Relaxed structures from a DFT study of Se on N's site at the intrinsic stacking fault on (111) in GaN (F-43m)

They can include metastable forms and reference structures, such as a clean host or a free molecule. Learned potentials proposed many of the starting structures, and made any amorphous part.

A guest at one site (Ga96N95Se, charge +1), relaxed in r2SCAN:
192
Lattice="9.543 -5.5097 0 0 11.0193 0 0 0 20.7713" pbc="T T T"
Ga 6.362 0 0.005
Ga 3.181 5.509 0.005
N 7.949 -2.755 1.942
N 4.761 -2.749 1.943
N 0.001 0 1.939
N 3.183 0.003 1.942
N 1.595 2.754 1.942
N 4.783 2.761 1.943
N 7.955 2.751 1.942
N 0.001 5.496 1.943
N 6.361 5.512 1.942
N 1.589 8.261 1.942
N 6.363 0 1.955
N 3.182 5.509 1.955
Ga 6.35 -3.666 2.568
Ga 1.593 -0.92 2.57
Ga 4.769 -0.916 2.591
Ga 7.952 -0.923 2.591
Ga 0.001 1.839 2.57
Ga 3.194 1.843 2.568
Ga 6.367 1.838 2.591
Ga 1.592 4.587 2.591
Ga 4.775 4.594 2.591
Ga 7.951 4.59 2.57
Ga 0.001 7.332 2.568
Ga 3.177 7.347 2.591
N 6.337 -3.659 4.513
N 1.592 -0.919 4.522
N 4.765 -0.913 4.545
N 7.952 -0.927 4.545
N 0.001 1.837 4.522
N 6.371 1.839 4.545
N 3.207 1.851 4.513
N 1.592 4.582 4.545
N 4.779 4.597 4.545
N 7.952 4.591 4.522
N 0.001 7.316 4.513
N 3.173 7.349 4.545
Ga 7.921 -4.573 5.108
Ga 1.624 0.937 5.108
Ga 0.001 9.145 5.108
Ga 3.177 -1.834 5.185
Ga 6.354 -1.834 5.18
Ga 4.78 0.924 5.18
Ga 7.955 0.908 5.18
Ga 0.001 3.667 5.185
Ga 3.191 3.676 5.18
Ga 6.367 3.676 5.185
Ga 1.59 6.418 5.18
Ga 4.765 6.434 5.18
N 7.914 -4.569 7.06
N 3.171 -1.831 7.147
N 6.353 -1.837 7.135
N 1.63 0.94 7.06
N 4.777 0.926 7.135
N 7.958 0.91 7.135
N 0.001 3.661 7.147
N 3.191 3.672 7.135
N 6.373 3.679 7.147
N 1.586 6.419 7.135
N 4.767 6.436 7.135
N 0.001 9.138 7.06
Ga 0.001 0 7.394
Ga 4.764 -2.75 7.788
Ga 7.942 -2.751 7.775
Ga 3.19 0.007 7.775
Ga 6.363 0 7.772
Ga 7.955 2.743 7.775
Ga 1.602 2.758 7.775
Ga 4.78 2.759 7.788
Ga 0.001 5.5 7.788
Ga 3.182 5.509 7.772
Ga 6.354 5.517 7.775
Ga 1.589 8.253 7.775
N 4.756 -2.746 9.743
N 7.911 -2.699 9.738
Se 0.001 0 9.715
N 3.252 0.008 9.738
N 6.363 0 9.721
N 7.925 2.689 9.738
N 1.634 2.811 9.738
N 4.788 2.764 9.743
N 0.001 5.491 9.743
N 3.182 5.509 9.721
N 6.292 5.518 9.738
N 1.619 8.199 9.738
Ga 3.172 -1.832 10.401
Ga 6.319 -1.796 10.395
Ga 4.83 0.935 10.394
Ga 7.939 0.86 10.395
Ga 0.001 3.662 10.401
Ga 3.225 3.714 10.395
Ga 6.372 3.678 10.401
Ga 1.605 6.369 10.395
Ga 4.715 6.444 10.395
Ga 7.661 -4.423 10.517
Ga 1.883 1.086 10.517
Ga 0.001 8.845 10.517
N 3.176 -1.834 12.347
N 6.356 -1.832 12.342
N 4.78 0.921 12.342
N 7.952 0.909 12.342
N 0 3.666 12.347
N 3.188 3.678 12.342
N 6.368 3.676 12.347
N 1.592 6.419 12.342
N 4.764 6.431 12.342
N 7.916 -4.57 12.402
N 1.628 0.939 12.401
N 0 9.139 12.401
Ga 4.77 -2.754 12.998
Ga 7.947 -2.727 13.03
Ga 0.001 0 12.977
Ga 3.21 -0.009 13.03
Ga 6.362 0 13.006
Ga 7.931 2.735 13.03
Ga 1.597 2.783 13.03
Ga 4.774 2.755 12.998
Ga 0 5.507 12.998
Ga 3.181 5.509 13.006
Ga 6.334 5.5 13.03
Ga 1.613 8.244 13.03
N 4.773 -2.756 14.94
N 0 0 14.922
N 6.362 0 14.945
N 4.771 2.754 14.94
N 0 5.511 14.94
N 3.181 5.509 14.945
N 7.952 -2.747 14.959
N 3.189 -0.003 14.959
N 7.947 2.749 14.959
N 1.592 2.763 14.959
N 6.355 5.506 14.959
N 1.597 8.259 14.959
Ga 6.361 -3.672 15.6
Ga 1.59 -0.918 15.592
Ga 4.778 -0.923 15.603
Ga 7.954 -0.911 15.603
Ga 0 1.835 15.592
Ga 3.183 1.837 15.6
Ga 6.356 1.833 15.603
Ga 1.59 4.598 15.603
Ga 4.766 4.586 15.603
Ga 7.954 4.592 15.592
Ga 0 7.344 15.6
Ga 3.188 7.343 15.603
N 6.361 -3.673 17.539
N 1.589 -0.918 17.532
N 4.774 -0.92 17.541
N 7.953 -0.917 17.541
N 0 1.834 17.532
N 3.183 1.837 17.539
N 6.361 1.835 17.541
N 1.591 4.593 17.541
N 4.77 4.59 17.541
N 7.955 4.592 17.532
N 0 7.344 17.539
N 3.183 7.345 17.541
Ga 7.953 -4.592 18.181
Ga 3.18 -1.836 18.18
Ga 6.363 -1.837 18.187
Ga 1.591 0.918 18.181
Ga 4.772 0.917 18.187
Ga 7.952 0.918 18.187
Ga 0 3.671 18.18
Ga 3.181 3.673 18.187
Ga 6.364 3.674 18.18
Ga 1.591 6.428 18.187
Ga 4.772 6.427 18.187
Ga 0 9.182 18.181
N 7.952 -4.591 20.124
N 3.178 -1.835 20.123
N 6.36 -1.836 20.13
N 1.591 0.918 20.124
N 4.774 0.919 20.13
N 7.953 0.916 20.13
N 0 3.669 20.123
N 3.183 3.674 20.13
N 6.366 3.675 20.123
N 1.591 6.425 20.13
N 4.77 6.429 20.13
N 0 9.182 20.124
Ga 4.767 -2.752 20.768
Ga 7.952 -2.755 20.766
Ga 0 0 20.763
Ga 3.182 0.001 20.766
Ga 1.592 2.755 20.766
Ga 4.777 2.758 20.768
Ga 7.953 2.753 20.766
Ga 0 5.503 20.768
Ga 6.362 5.51 20.766
Ga 1.591 8.263 20.766

A guest at one site (Ga96N95Se, charge +1), relaxed in r2SCAN:
192
Lattice="9.543 -5.5097 0 0 11.0193 0 0 0 20.7713" pbc="T T T"
Ga 4.773 -2.756 0.006
Ga 7.956 -2.757 0.014
Ga 0.001 0 0.01
Ga 3.181 0 0.01
Ga 6.364 0 0.006
Ga 1.591 2.754 0.01
Ga 4.769 2.753 0.014
Ga 7.952 2.754 0.006
Ga 0 5.511 0.006
Ga 3.182 5.511 0.006
Ga 6.361 5.509 0.006
Ga 1.591 8.268 0.014
N 4.771 -2.755 1.95
N 7.954 -2.755 1.957
N 0.001 0 1.954
N 3.181 0 1.954
N 6.362 0.001 1.95
N 1.591 2.755 1.954
N 4.771 2.754 1.957
N 7.954 2.755 1.95
N 0 5.509 1.95
N 3.182 5.509 1.95
N 6.363 5.511 1.95
N 1.591 8.265 1.957
Ga 6.36 -3.672 2.593
Ga 1.591 -0.917 2.596
Ga 4.773 -0.919 2.593
Ga 7.951 -0.917 2.593
Ga 0.001 1.836 2.596
Ga 3.181 1.836 2.596
Ga 6.365 1.838 2.593
Ga 1.591 4.592 2.593
Ga 4.774 4.593 2.593
Ga 7.952 4.591 2.593
Ga 0 7.344 2.593
Ga 3.182 7.344 2.593
N 6.357 -3.669 4.54
N 1.591 -0.919 4.546
N 4.772 -0.918 4.542
N 7.947 -0.915 4.54
N 0 1.837 4.546
N 3.182 1.837 4.546
N 6.368 1.84 4.54
N 1.591 4.591 4.542
N 4.778 4.594 4.54
N 7.953 4.592 4.542
N 0.001 7.339 4.54
N 3.181 7.339 4.54
Ga 7.944 -4.587 5.171
Ga 6.361 -1.836 5.185
Ga 9.536 -1.831 5.171
Ga 1.591 0.918 5.181
Ga 4.781 0.922 5.171
Ga 7.953 0.918 5.185
Ga 3.189 3.679 5.171
Ga 6.364 3.674 5.185
Ga 1.591 6.426 5.185
Ga 4.772 6.428 5.185
Ga 0 9.173 5.171
Ga 3.182 9.173 5.171
N 6.364 -1.837 7.139
N 9.529 -1.824 7.12
N 1.591 0.918 7.15
N 4.79 0.925 7.119
N 7.953 0.918 7.137
N 3.196 3.685 7.119
N 6.361 3.672 7.139
N 9.54 3.654 7.119
N 1.591 6.43 7.139
N 4.772 6.428 7.137
N 7.935 6.435 7.119
N 3.185 9.164 7.119
Ga 3.22 -0.022 7.714
Ga 1.591 2.799 7.714
Ga 9.505 5.488 7.714
Ga 4.778 -2.759 7.779
Ga 7.954 -2.755 7.78
Ga 6.369 -0.003 7.779
Ga 4.771 2.755 7.78
Ga 7.947 2.75 7.779
Ga 0 5.517 7.779
Ga 3.183 5.517 7.779
Ga 6.356 5.507 7.779
Ga 1.591 8.265 7.78
N 4.78 -2.757 9.731
N 7.964 -2.761 9.741
N 3.223 -0.024 9.663
N 6.368 -0.006 9.731
N 4.762 2.749 9.741
N 1.591 2.803 9.663
N 7.946 2.753 9.731
N 0.003 5.517 9.731
N 3.179 5.517 9.731
N 6.357 5.504 9.731
N 9.502 5.486 9.663
N 1.591 8.277 9.741
Ga 1.591 0.918 9.977
Ga 3.193 -1.84 10.372
Ga 6.369 -1.84 10.376
Ga 4.781 0.91 10.372
Ga 7.953 0.918 10.369
Ga 0.003 3.685 10.372
Ga 3.179 3.685 10.372
Ga 6.356 3.669 10.376
Ga 9.532 3.669 10.372
Ga 1.591 6.435 10.376
Ga 4.772 6.428 10.369
Ga 7.944 6.42 10.372
N 6.379 -1.846 12.331
N 9.517 -1.771 12.334
Se 1.591 0.918 12.314
N 4.842 0.908 12.334
N 7.953 0.918 12.32
N 9.5 3.617 12.334
N 3.208 3.739 12.334
N 6.346 3.664 12.331
N 1.591 6.447 12.33
N 4.772 6.428 12.32
N 7.883 6.418 12.334
N 3.225 9.127 12.334
Ga 7.961 -2.76 12.986
Ga 6.419 -0.021 12.988
Ga 9.533 0.06 12.988
Ga 4.764 2.75 12.986
Ga 7.906 2.716 12.988
Ga 6.306 5.488 12.988
Ga 3.192 5.569 12.988
Ga 4.819 8.226 12.988
Ga 1.591 8.274 12.986
Ga 3.471 -0.167 13.115
Ga 1.591 3.088 13.115
Ga 9.255 5.343 13.115
N 4.786 -2.76 14.937
N 7.96 -2.759 14.93
N 6.374 -0.01 14.937
N 4.765 2.75 14.93
N 7.939 2.75 14.937
N 0.004 5.524 14.937
N 3.178 5.524 14.937
N 6.351 5.499 14.937
N 1.591 8.273 14.93
N 3.221 -0.023 15.003
N 1.591 2.8 15.003
N 9.504 5.487 15.003
Ga 9.536 -3.669 15.605
Ga 4.816 -0.944 15.645
Ga 7.966 -0.921 15.592
Ga 3.189 1.841 15.605
Ga 6.354 1.826 15.592
Ga 9.539 1.849 15.592
Ga 1.591 4.642 15.645
Ga 4.759 4.589 15.592
Ga 7.909 4.566 15.646
Ga 6.371 7.336 15.592
Ga 3.186 7.359 15.592
Ga 1.591 10.092 15.605
N 6.367 -3.677 17.534
N 1.591 -0.918 17.543
N 7.959 -0.921 17.534
N 0.001 1.836 17.543
N 3.181 1.836 17.543
N 6.357 1.833 17.534
N 4.766 4.589 17.534
N 0 7.352 17.534
N 3.182 7.352 17.534
N 4.786 -0.927 17.568
N 1.591 4.607 17.568
N 7.939 4.583 17.568
Ga 7.953 -4.593 18.197
Ga 3.182 -1.836 18.197
Ga 6.377 -1.845 18.2
Ga 1.591 0.918 18.193
Ga 4.772 0.917 18.197
Ga 7.953 0.918 18.183
Ga 0.001 3.674 18.197
Ga 3.18 3.674 18.197
Ga 6.348 3.665 18.2
Ga 1.591 6.445 18.2
Ga 4.772 6.428 18.183
Ga -0.001 9.183 18.197
N 7.953 -4.591 20.136
N 3.181 -1.836 20.136
N 6.368 -1.84 20.138
N 1.591 0.918 20.134
N 4.771 0.918 20.136
N 7.953 0.918 20.126
N 0.001 3.673 20.136
N 3.181 3.673 20.136
N 6.357 3.67 20.138
N 1.591 6.434 20.138
N 4.772 6.428 20.126
N 0.001 9.183 20.136

A guest at one site (Ga96N95Se, charge +1), relaxed in r2SCAN:
192
Lattice="9.543 -5.5097 0 0 11.0193 0 0 0 20.7713" pbc="T T T"
N 7.928 -2.74 1.917
N -0.001 0 1.929
N 3.182 0 1.929
N 6.357 0.005 1.947
N 9.542 -0.007 1.947
N 1.591 2.756 1.929
N 4.797 2.77 1.917
N 7.96 2.757 1.947
N 3.183 5.503 1.947
N 6.368 5.515 1.947
N 1.591 8.236 1.917
N 4.765 8.267 1.947
Ga 9.51 -3.654 2.515
Ga 3.214 1.856 2.515
Ga 1.591 10.063 2.515
Ga 6.356 -3.668 2.583
Ga 4.77 -0.917 2.585
Ga 7.945 -0.914 2.583
Ga 6.369 1.842 2.583
Ga 1.591 4.59 2.585
Ga 4.779 4.595 2.583
Ga 7.955 4.593 2.585
Ga 0.001 7.338 2.583
Ga 3.181 7.338 2.583
N 6.36 -3.669 4.539
N 9.503 -3.65 4.471
N 4.771 -0.917 4.545
N 7.948 -0.918 4.539
N 6.365 1.841 4.539
N 3.222 1.86 4.471
N 1.591 4.59 4.545
N 4.777 4.591 4.539
N 7.954 4.592 4.545
N 0.003 7.342 4.539
N 3.179 7.342 4.539
N 1.591 10.055 4.471
Ga 1.591 0.919 4.796
Ga 6.364 -1.837 5.19
Ga 9.541 -1.825 5.178
Ga 4.783 0.916 5.178
Ga 7.953 0.919 5.174
Ga 3.184 3.684 5.178
Ga 6.361 3.673 5.19
Ga 9.535 3.666 5.178
Ga 1.591 6.43 5.19
Ga 4.772 6.428 5.174
Ga 7.942 6.425 5.178
Ga 3.189 9.175 5.178
N 6.374 -1.843 7.146
N 9.509 -1.774 7.142
Se 1.591 0.919 7.115
N 4.843 0.917 7.142
N 7.953 0.919 7.125
N 9.507 3.612 7.142
N 3.216 3.736 7.142
N 6.351 3.667 7.146
N 1.591 6.442 7.146
N 4.772 6.428 7.125
N 7.882 6.427 7.142
N 3.218 9.122 7.142
Ga 7.956 -2.756 7.812
Ga 6.419 -0.014 7.801
Ga 9.528 0.056 7.801
Ga 7.912 2.713 7.801
Ga 4.769 2.753 7.812
Ga 6.306 5.496 7.801
Ga 3.197 5.566 7.801
Ga 4.812 8.223 7.801
Ga 1.591 8.269 7.812
Ga 3.474 -0.169 7.915
Ga 1.591 3.093 7.915
Ga 9.251 5.341 7.915
N 4.778 -2.76 9.748
N 6.37 -0.002 9.748
N 9.542 0.008 9.748
N 7.947 2.75 9.748
N 3.183 5.517 9.748
N 6.355 5.507 9.748
N 7.956 -2.757 9.755
N 3.219 -0.021 9.802
N 1.591 2.799 9.802
N 4.768 2.753 9.755
N 9.506 5.488 9.802
N 1.591 8.269 9.755
Ga 6.362 -1.836 10.407
Ga 9.521 -1.818 10.436
Ga 1.591 0.919 10.377
Ga 4.799 0.928 10.436
Ga 7.953 0.919 10.413
Ga 9.538 3.645 10.436
Ga 3.203 3.692 10.436
Ga 6.362 3.673 10.407
Ga 1.591 6.428 10.407
Ga 4.772 6.428 10.413
Ga 7.926 6.438 10.436
Ga 3.186 9.155 10.436
N 6.36 -1.835 12.348
N 1.591 0.919 12.322
N 7.953 0.919 12.35
N 6.364 3.674 12.348
N 1.591 6.426 12.348
N 4.772 6.428 12.35
N 7.946 -4.587 12.364
N 9.536 -1.832 12.364
N 4.779 0.923 12.364
N 3.189 3.677 12.364
N 0.001 9.175 12.364
N 3.181 9.175 12.364
Ga 4.775 -2.757 13.005
Ga 7.947 -2.751 13.01
Ga 0.002 0.001 12.99
Ga 3.18 0.001 12.99
Ga 6.366 -0.002 13.005
Ga 1.591 2.753 12.99
Ga 4.778 2.759 13.01
Ga 7.949 2.753 13.005
Ga 0 5.514 13.005
Ga 3.182 5.514 13.005
Ga 6.358 5.508 13.005
Ga 1.591 8.258 13.01
N 4.772 -2.756 14.943
N 7.95 -2.753 14.947
N 0.002 0.001 14.932
N 3.179 0.001 14.932
N 6.363 0 14.943
N 1.591 2.753 14.932
N 4.774 2.756 14.947
N 7.952 2.754 14.943
N 0 5.511 14.943
N 3.182 5.511 14.943
N 6.361 5.51 14.943
N 1.591 8.262 14.947
Ga 6.361 -3.673 15.592
Ga 1.591 -0.917 15.583
Ga 4.769 -0.917 15.583
Ga 7.953 -0.917 15.592
Ga 0.001 1.837 15.583
Ga 3.181 1.837 15.583
Ga 6.363 1.836 15.592
Ga 1.591 4.589 15.583
Ga 4.772 4.593 15.592
Ga 7.955 4.593 15.583
Ga -0.001 7.346 15.592
Ga 3.182 7.346 15.592
N 6.36 -3.672 17.534
N 1.591 -0.918 17.527
N 4.768 -0.916 17.526
N 7.951 -0.917 17.534
N 0 1.837 17.527
N 3.181 1.837 17.527
N 6.364 1.838 17.534
N 1.591 4.588 17.526
N 4.774 4.593 17.534
N 7.956 4.594 17.526
N 0 7.344 17.534
N 3.181 7.344 17.534
Ga 7.952 -4.59 18.169
Ga 3.181 -1.837 18.169
Ga 6.357 -1.833 18.171
Ga 1.591 0.919 18.167
Ga 4.772 0.919 18.169
Ga 7.953 0.919 18.18
Ga -0.001 3.673 18.169
Ga 3.182 3.673 18.169
Ga 6.368 3.676 18.171
Ga 1.591 6.422 18.171
Ga 4.772 6.428 18.18
Ga 0.001 9.182 18.169
N 7.951 -4.588 20.117
N 6.352 -1.83 20.117
N 9.54 -1.837 20.117
N 1.591 0.919 20.115
N 4.773 0.921 20.117
N 7.953 0.919 20.129
N 3.184 3.673 20.117
N 6.373 3.68 20.117
N 1.591 6.416 20.117
N 4.772 6.428 20.129
N 0.002 9.18 20.117
N 3.179 9.18 20.117
Ga 7.941 -2.748 20.743
Ga 3.184 -0.001 20.746
Ga 1.591 2.758 20.746
Ga 4.784 2.762 20.743
Ga 9.541 5.509 20.746
Ga 1.591 8.251 20.743
Ga 4.768 -2.754 20.765
Ga 6.36 0.003 20.765
Ga 7.957 2.756 20.765
Ga -0.001 5.506 20.765
Ga 3.182 5.506 20.765
Ga 6.365 5.513 20.765

A guest at one site (Ga96N95Se, charge +1), relaxed in r2SCAN:
192
Lattice="9.543 -5.5097 0 0 11.0193 0 0 0 20.7713" pbc="T T T"
Ga 4.786 -2.763 0.026
Ga 7.954 -2.755 0.022
Ga 0.001 0 0.019
Ga 3.181 -0.001 0.022
Ga 6.363 0 0.01
Ga 4.758 2.746 0.026
Ga 1.59 2.755 0.022
Ga 7.953 2.756 0.022
Ga 0.001 5.526 0.026
Ga 3.182 5.509 0.01
Ga 6.363 5.508 0.022
Ga 1.592 8.265 0.022
N 4.778 -2.758 1.965
N 7.954 -2.756 1.962
N 0.001 0 1.96
N 3.181 0 1.962
N 6.363 0 1.952
N 1.591 2.754 1.962
N 4.767 2.751 1.965
N 7.954 2.755 1.962
N 0.001 5.516 1.965
N 3.182 5.509 1.952
N 6.364 5.509 1.962
N 1.591 8.265 1.962
Ga 6.366 -3.675 2.612
Ga 1.591 -0.918 2.608
Ga 4.774 -0.919 2.603
Ga 7.953 -0.917 2.603
Ga 0.001 1.835 2.608
Ga 3.178 1.834 2.612
Ga 6.362 1.835 2.603
Ga 1.592 4.592 2.603
Ga 4.771 4.591 2.603
Ga 7.954 4.591 2.608
Ga 0.001 7.35 2.612
Ga 3.183 7.345 2.603
N 4.773 -0.918 4.547
N 7.952 -0.919 4.547
N 6.363 1.835 4.547
N 1.593 4.591 4.547
N 4.772 4.592 4.547
N 3.181 7.345 4.547
N 6.364 -3.674 4.556
N 1.591 -0.918 4.554
N 0.001 1.835 4.554
N 3.18 1.835 4.556
N 7.954 4.591 4.554
N 0.001 7.347 4.556
Ga 7.954 -4.592 5.197
Ga 3.184 -1.838 5.187
Ga 6.362 -1.835 5.191
Ga 1.59 0.917 5.197
Ga 4.774 0.918 5.191
Ga 7.953 0.916 5.191
Ga 0.001 3.675 5.187
Ga 3.183 3.674 5.191
Ga 6.361 3.671 5.187
Ga 1.592 6.426 5.191
Ga 4.77 6.428 5.191
Ga 0.001 9.183 5.197
N 7.953 -4.591 7.149
N 3.186 -1.839 7.133
N 6.36 -1.834 7.138
N 1.592 0.918 7.149
N 4.776 0.919 7.138
N 7.953 0.914 7.138
N 0.001 3.678 7.133
N 3.185 3.675 7.138
N 6.358 3.67 7.133
N 1.592 6.424 7.138
N 4.768 6.429 7.138
N 0.001 9.182 7.149
Ga 4.774 -2.756 7.783
Ga 7.953 -2.745 7.77
Ga 0.001 0 7.785
Ga 3.191 -0.005 7.77
Ga 6.363 0 7.784
Ga 7.945 2.749 7.77
Ga 1.592 2.765 7.77
Ga 4.771 2.754 7.783
Ga 0.001 5.511 7.783
Ga 3.182 5.509 7.784
Ga 6.354 5.505 7.77
Ga 1.6 8.259 7.77
N 4.774 -2.756 9.735
N 7.951 -2.736 9.717
N 3.199 -0.008 9.717
N 6.363 0 9.735
N 7.938 2.743 9.717
N 1.593 2.774 9.717
N 4.77 2.754 9.735
N 0.001 5.512 9.735
N 3.182 5.51 9.735
N 6.345 5.502 9.717
N 1.607 8.253 9.717
N 0.001 0 9.754
Ga 7.913 -4.569 10.311
Ga 1.631 0.941 10.311
Ga 0.001 9.137 10.311
Ga 3.185 -1.838 10.371
Ga 6.359 -1.832 10.374
Ga 4.778 0.919 10.374
Ga 7.951 0.913 10.374
Ga 0.001 3.676 10.371
Ga 3.185 3.677 10.374
Ga 6.36 3.671 10.371
Ga 1.593 6.422 10.374
Ga 4.767 6.429 10.374
N 7.909 -4.566 12.265
N 3.181 -1.836 12.328
N 6.361 -1.835 12.327
N 1.635 0.944 12.265
N 4.775 0.919 12.327
N 7.953 0.916 12.327
N 0.001 3.673 12.328
N 3.184 3.675 12.327
N 6.363 3.673 12.328
N 1.591 6.425 12.327
N 4.77 6.429 12.327
N 0.001 9.132 12.265
Ga 0.001 0 12.565
Ga 4.775 -2.756 12.97
Ga 7.952 -2.743 12.965
Ga 3.192 -0.005 12.965
Ga 6.363 0 12.963
Ga 7.944 2.748 12.965
Ga 1.592 2.767 12.965
Ga 4.769 2.753 12.97
Ga 0.001 5.513 12.97
Ga 3.182 5.51 12.963
Ga 6.352 5.505 12.965
Ga 1.601 8.258 12.965
N 4.785 -2.762 14.926
N 7.922 -2.691 14.929
Se 0.001 0 14.902
N 3.253 -0.004 14.929
N 6.363 0 14.915
N 4.759 2.748 14.926
N 7.914 2.696 14.929
N 1.623 2.819 14.929
N 0.001 5.524 14.926
N 3.182 5.51 14.915
N 6.292 5.505 14.929
N 1.631 8.205 14.929
Ga 6.366 -3.675 15.588
Ga 4.828 -0.937 15.586
Ga 7.942 -0.86 15.586
Ga 3.178 1.835 15.588
Ga 6.318 1.798 15.586
Ga 1.603 4.649 15.586
Ga 4.716 4.573 15.586
Ga 3.226 7.307 15.586
Ga 0.001 7.35 15.588
Ga 1.879 -1.084 15.705
Ga 0.001 2.169 15.705
Ga 7.665 4.425 15.705
N 6.369 -3.677 17.531
N 4.783 -0.928 17.535
N 7.956 -0.904 17.535
N 3.176 1.833 17.531
N 6.349 1.832 17.535
N 1.588 4.606 17.535
N 4.761 4.582 17.535
N 3.195 7.342 17.535
N 0.001 7.353 17.531
N 1.63 -0.941 17.596
N 0.001 1.882 17.596
N 7.914 4.569 17.596
Ga 7.946 -4.587 18.2
Ga 3.224 -1.861 18.241
Ga 6.376 -1.839 18.191
Ga 1.598 0.922 18.2
Ga 4.764 0.908 18.191
Ga 7.949 0.93 18.191
Ga 6.32 3.649 18.241
Ga 0.001 3.722 18.241
Ga 3.169 3.671 18.191
Ga 1.596 6.44 18.191
Ga 4.78 6.418 18.191
Ga 0.001 9.175 18.2
N 7.954 -4.592 20.139
N 6.368 -1.839 20.133
N 1.591 0.918 20.139
N 4.767 0.914 20.133
N 7.952 0.924 20.133
N 3.176 3.671 20.133
N 1.592 6.434 20.133
N 4.777 6.424 20.132
N 0.001 9.183 20.139
N 3.195 -1.845 20.164
N 0.001 3.689 20.164
N 6.349 3.665 20.164
